Relaxed surfaces of Ta8BiNb7O40 (Cm)

Miller indices refer to the conventional cell with roughly a = 14.3 Å, b = 11.4 Å, c = 12.3 Å, beta = 90.0°. A slab's termination, or an adsorbate's site, needn't be the most stable one. Unless it was free, the lattice is the bulk crystal's, which may come from another functional.

A (110) slab (2 Bi, 14 Nb, 80 O and 16 Ta atoms), relaxed in r2SCAN with the first 66 atoms held:
112
Lattice="9.162 0 0 0.061 12.3079 0 0 0 34.4027" pbc="T T F"
Ta 1.41 8.058 11.787
Ta 6.04 10.369 11.761
O 7.951 1.396 11.947
O 3.417 4.428 11.94
O 7.117 6.108 12.734
O 2.546 12.277 12.734
O 6.227 10.808 13.524
O 1.571 7.657 13.56
Ta 8.136 1.839 13.714
Ta 3.598 4.154 13.753
O 7.883 3.67 13.924
O 3.269 2.359 14.096
O 0.656 1.387 14.279
O 5.285 4.604 14.258
Nb 2.524 0.583 14.539
Nb 7.18 5.427 14.494
O 2.38 5.215 14.642
O 6.883 0.906 14.714
O 8.887 6.099 14.943
O 4.324 12.223 14.972
O 1.701 11.234 15.18
O 6.239 7.01 15.254
Nb 1.457 6.806 15.428
Nb 6.061 11.573 15.415
O 3.318 7.607 15.689
O 7.939 10.799 15.662
O 0.692 8.522 16.035
O 5.35 9.816 15.977
Ta 5.022 8.005 16.232
Ta 0.455 10.351 16.228
O 6.993 4.595 16.391
O 2.322 1.249 16.454
O 1.459 6.09 17.141
O 6.116 12.214 17.21
O 5.179 7.598 18.012
O 0.662 10.831 17.988
Ta 7.116 4.137 18.145
Ta 2.548 1.771 18.189
O 2.465 3.627 18.263
O 6.702 2.342 18.382
O 8.846 4.401 18.719
O 4.19 1.24 18.787
Nb 6.101 0.565 19.004
Bi 1.524 5.298 19.023
O 5.986 5.197 19.144
O 1.256 0.949 19.221
O 7.912 12.251 19.434
O 3.35 6.081 19.502
O 5.336 11.216 19.719
O 0.619 7.012 19.755
Nb 5.023 6.789 19.882
Nb 0.482 11.571 19.882
O 2.368 10.822 20.117
O 6.874 7.63 20.182
O 4.271 8.504 20.503
O 8.918 9.834 20.457
Ta 8.571 8.022 20.728
Ta 4.038 10.334 20.701
O 5.949 1.361 20.888
O 1.416 4.392 20.881
O 5.116 6.072 21.674
O 0.544 12.242 21.675
O 8.731 7.621 22.501
O 4.225 10.772 22.465
Ta 6.134 1.804 22.655
Ta 1.596 4.119 22.693
O 4.405 1.669 7.308
O 8.77 4.551 7.511
Ta 4.791 1.538 8.989
Ta 0.054 4.139 9.134
O 6.572 0.768 9.189
O 1.886 4.266 9.314
O 8.772 2.282 9.506
O 4.797 3.22 9.727
O 3.349 0.55 9.852
Bi 3.717 5.156 9.948
O 5.851 6.453 9.973
Nb 8.185 0.641 10.201
O 0.796 12.099 10.228
O 8.366 5.36 10.321
O 2.494 6.95 10.889
O 7.407 11.26 10.891
Nb 7.248 6.796 10.999
O 8.884 7.928 11.024
Nb 2.546 11.62 11
O 4.357 10.807 11.088
O 1.932 9.837 11.355
O 6.358 8.585 11.557
O 5.798 3.607 23.031
O 7.822 1.395 23.25
O 1.175 2.368 23.2
O 3.29 4.525 23.252
Nb 0.537 0.528 23.417
Nb 5.176 5.43 23.383
O 4.916 0.841 23.618
O 0.416 5.202 23.555
O 6.839 5.986 23.934
O 2.266 12.257 23.916
O 4.265 6.731 24.462
O 8.88 11.519 24.496
Nb 4.07 11.574 24.549
Nb 8.627 6.723 24.557
O 1.31 7.49 24.84
O 3.361 9.757 24.947
O 5.92 10.834 24.85
O 7.894 8.509 25.022
Ta 3.049 7.939 25.309
Ta 7.636 10.343 25.351
O 8.544 5.963 26.11
O 3.919 12.283 26.125
O 3.17 7.728 27.052
O 7.741 10.582 27.091

A (010) slab (2 Bi, 14 Nb, 80 O and 16 Ta atoms), relaxed in r2SCAN with the first 72 atoms held:
112
Lattice="12.308 0 0 -0.0908 14.3021 0 0 0 29.3546" pbc="T T F"
Ta 8.11 0.267 11.814
Ta 1.88 3.35 11.814
O 3.709 3.685 11.814
Nb 5.463 4.597 11.814
O 0.94 4.948 11.814
O 7.041 5.812 11.814
Nb 11.603 6.07 11.814
O 9.843 6.969 11.814
Ta 8.03 7.378 11.814
Ta 1.783 10.508 11.814
O 3.64 10.627 11.814
Bi 5.305 11.842 11.814
O 0.955 12.158 11.814
O 7.015 13.014 11.814
Nb 11.573 13.217 11.814
O 9.833 14.137 11.814
O 6.143 3.548 13.229
O 10.838 4.756 13.183
O 4.63 5.926 13.18
O 12.244 7.152 13.247
O 10.834 11.889 13.177
O 4.399 13.085 13.199
O -0.064 14.292 13.249
O 7.71 1.249 13.299
O 1.436 2.388 13.307
O 7.624 8.367 13.302
O 1.261 9.598 13.308
O 6.097 10.72 13.326
O 11.288 2.174 14.633
Ta 4.172 6.924 14.628
O 2.375 7.389 14.559
Nb 0.641 1.089 14.68
O 5.272 1.284 14.657
Nb 6.859 2.503 14.688
O 8.57 3.485 14.679
Ta 10.399 3.798 14.675
Nb 0.595 8.24 14.674
O 5.226 8.435 14.698
O 11.243 9.325 14.721
Nb 6.813 9.654 14.666
O 8.525 10.636 14.676
Ta 10.354 10.949 14.679
Ta 4.126 14.076 14.727
O 2.42 0.238 14.796
O 1.306 2.447 16.047
O 6.143 3.568 16.028
O 1.39 9.539 16.047
O 12.29 0.001 16.108
O 7.669 1.216 16.053
O -0.018 7.14 16.105
O 7.664 8.4 16.056
O 6.097 10.7 16.126
O 10.879 4.738 16.177
O 4.444 5.934 16.156
O 10.793 11.907 16.172
O 4.584 13.077 16.175
Ta 8.075 0.227 17.541
Ta 1.829 3.357 17.541
O 3.685 3.476 17.541
Bi 5.35 4.691 17.541
O 1 5.007 17.541
O 7.061 5.862 17.541
Nb 11.619 6.066 17.541
O 9.878 6.986 17.541
Ta 8.065 7.418 17.541
Ta 1.834 10.501 17.541
O 3.664 10.836 17.541
Nb 5.418 11.748 17.541
O 0.894 12.099 17.541
O 6.995 12.964 17.541
Nb 11.557 13.221 17.541
O 9.797 14.12 17.541
O 6.596 2.521 7.413
O 10.593 4.885 7.644
O 4.908 13.586 7.552
O 2.232 0.409 8.396
O 11.709 2.135 8.392
Ta 10.448 3.701 8.887
Ta 4.076 14.25 8.91
Nb 0.664 1.036 9.147
Nb 6.794 2.571 9.094
O 8.603 3.311 9.124
O 5.114 1.445 9.45
O 5.865 4.014 10.117
O 12.004 13.974 10.078
O 7.691 1.121 10.266
O 1.391 2.174 10.404
O 11.006 4.475 10.449
O 12.197 6.954 10.424
O 7.572 8.382 10.437
O 1.195 9.694 10.384
O 4.237 13.064 10.351
O 7.617 1.231 18.917
O 10.96 11.626 18.906
O 12.152 14.105 18.93
O 1.24 2.543 18.971
O 4.283 5.912 19.004
O 1.346 9.325 18.951
O 7.645 8.272 19.089
O 5.82 11.165 19.237
O 12.049 6.823 19.277
O 5.069 8.596 19.905
Nb 0.619 8.187 20.207
O 8.558 10.462 20.23
Nb 6.749 9.722 20.261
Ta 4.121 7.099 20.444
Ta 10.403 10.853 20.468
O 2.187 7.56 20.958
O 11.664 9.286 20.963
O 10.547 12.036 21.711
O 4.954 6.434 21.803
O 6.55 9.672 21.941

A (001) slab (1 Bi, 7 Nb, 40 O and 8 Ta atoms), relaxed in r2SCAN with the first 24 atoms held:
56
Lattice="9.162 0 0 -2.0014 8.9408 0 0 0 28.5187" pbc="T T F"
Nb 3.703 0.69 11.903
Nb 7.297 5.177 11.903
O 8.082 0.865 12.106
O 2.539 5.304 12.126
O 1.841 0.432 12.705
O 3.588 2.561 12.746
O 5.445 4.88 12.746
O 7.141 7.05 12.705
Ta 3.749 4.335 13.14
Ta -1.864 8.831 13.105
O 4.467 0.089 13.621
O 8.049 4.562 13.621
O 8.971 0.153 14.915
O 3.402 4.613 14.951
Ta -0.88 4.371 15.451
Ta 2.703 8.845 15.451
O 6.382 0.472 15.897
O 8.094 2.609 15.897
O 0.79 4.958 15.937
O 2.495 7.087 15.937
O 3.459 0.955 16.33
O 6.984 5.357 16.33
Nb 8.261 0.722 16.669
Nb 2.675 5.195 16.685
O 1.862 1.896 7.663
O 5.717 6.71 7.663
Ta 1.477 2.398 9.261
O 1.621 4.306 9.31
O 3.313 6.418 9.31
Ta 5.143 6.975 9.261
O -0.352 1.982 9.608
O 5.149 8.851 9.608
O 2.673 1.511 10.443
Bi 1.688 5.986 10.429
O 6.27 6.002 10.443
Nb 7.22 1.555 10.607
O 5.379 1.238 11.139
O 7.127 3.421 11.139
O -0.2 5.616 11.103
O 1.637 7.909 11.103
O 0.801 1.23 17.383
O 2.538 3.429 17.425
O 4.369 5.715 17.425
O 6.135 7.89 17.383
Nb 2.652 1.554 17.906
Nb 6.224 6.014 17.906
O 7.296 1.495 18.184
O 1.715 5.964 18.217
O 4.254 1.963 18.891
O 6.174 4.361 18.891
O -1.332 6.435 18.875
O 0.59 8.835 18.875
Ta 6.059 2.485 19.243
Ta 0.47 6.961 19.248
O 6.416 2.2 20.9
O 0.806 6.693 20.913

A (111) slab (2 Bi, 14 Nb, 80 O and 16 Ta atoms), relaxed in r2SCAN with the first 56 atoms held:
112
Lattice="9.162 0 0 2.0624 15.2412 0 0 0 30.8693" pbc="T T F"
Nb 0.019 0.116 12.077
O 6.444 15.098 12.072
O 3.759 5.46 12.272
O 9.339 7.013 12.484
O 3.572 2.469 12.628
O 6.37 6.46 12.575
O 1.726 0.396 12.835
Ta 8.041 5.722 12.762
Nb 4.485 7.204 12.825
O 2.752 8.018 12.86
Nb 10.164 8.774 12.877
Ta 6.612 10.228 12.924
O 8.254 9.448 13.097
O 1.894 13.571 13.125
O 5.32 8.957 13.277
O 1.604 10.577 13.416
Nb 3.458 0.685 13.642
O 8.241 0.952 13.621
O 6.529 11.688 14.074
O 5.32 1.18 14.323
Ta 2.018 12.17 14.277
O 8.228 5.042 14.448
O 5.523 14.341 14.609
O 4.547 6.696 14.67
O 10.013 8.313 14.869
O 3.748 12.048 14.896
Ta 7.023 1.184 14.997
O 2.694 1.718 15.14
O 10.05 12.443 15.708
Bi 5.588 12.595 15.669
O 7.352 2.8 15.852
O 3.702 4.416 16.039
O 0.778 3.781 16.174
O 9.243 15.051 16.199
Ta 2.457 3.087 16.37
Nb 8.062 4.553 16.428
O 6.325 5.339 16.451
Nb 4.586 6.134 16.491
O 7.414 12.949 16.516
Ta 1.036 7.635 16.561
O 5.48 10.772 16.642
O 8.946 6.293 16.822
O 2.718 6.938 16.752
O 5.332 7.832 17.175
Nb 9.087 13.299 17.239
O 4.682 13.555 17.268
O 9.945 8.995 17.804
Ta 5.66 9.488 17.949
O 10.938 13.805 17.976
O 2.664 2.442 18.076
O 8.117 4.02 18.257
O 9.179 11.667 18.27
O 4.384 5.551 18.433
O 7.347 9.555 18.623
Ta 3.473 13.802 18.648
O 8.335 14.324 18.748
O 6.799 11.878 7.392
O 3.067 13.953 7.747
O 4.619 7.012 8.09
O 8.838 3.465 8.607
O 2.438 9.011 8.644
O 5.561 9.684 8.767
O 8.477 10.255 8.882
Nb 6.634 11.352 9.024
Ta 4.26 8.378 9.109
O 4.872 12.289 9.338
Ta 3.212 13.117 9.267
O 5.377 0.621 9.444
Nb 10.219 10.099 9.357
O 1.796 11.79 9.426
O 7.497 12.96 9.885
Nb 9.403 3.361 10.202
O 2.099 3.799 10.277
O 5.185 3.557 10.482
O 2.939 14.323 10.667
Ta 7.687 14.652 10.721
O 4.485 7.775 10.869
O 9.155 1.656 10.96
O 10.164 9.396 11.053
O 6.487 10.762 11.203
Ta 3.683 3.812 11.366
O 8.388 4.477 11.431
O 9.418 14.847 11.374
O 4.25 9.717 19.133
Nb 9.367 10.099 19.358
O 1.681 0.232 19.498
Nb 2.454 1.963 19.867
O 3.615 12.478 19.906
Nb 8.119 3.59 20.049
O 9.443 8.007 19.996
O 1.855 10.482 20.017
Ta 5.971 0.386 20.097
O 7.207 1.887 20.058
O 4.145 1.056 20.161
Ta 4.561 4.994 20.184
O 0.709 2.697 20.29
O 3.348 3.589 20.486
O 6.296 4.357 20.472
Nb 3.842 10.595 20.786
O 8.786 5.17 20.941
O 8.327 10.367 20.956
O 5.536 11.24 21.269
O 4.063 6.27 21.371
Ta 9.137 7.027 21.448
O 5.045 8.786 21.427
O 8.315 14.855 21.605
Ta 6.732 9.742 21.908
O 7.639 7.883 22.101
O 2.981 9.916 22.29
O 1.52 7.25 22.458
Bi 3.584 7.898 22.799
O 6.73 10.103 23.6
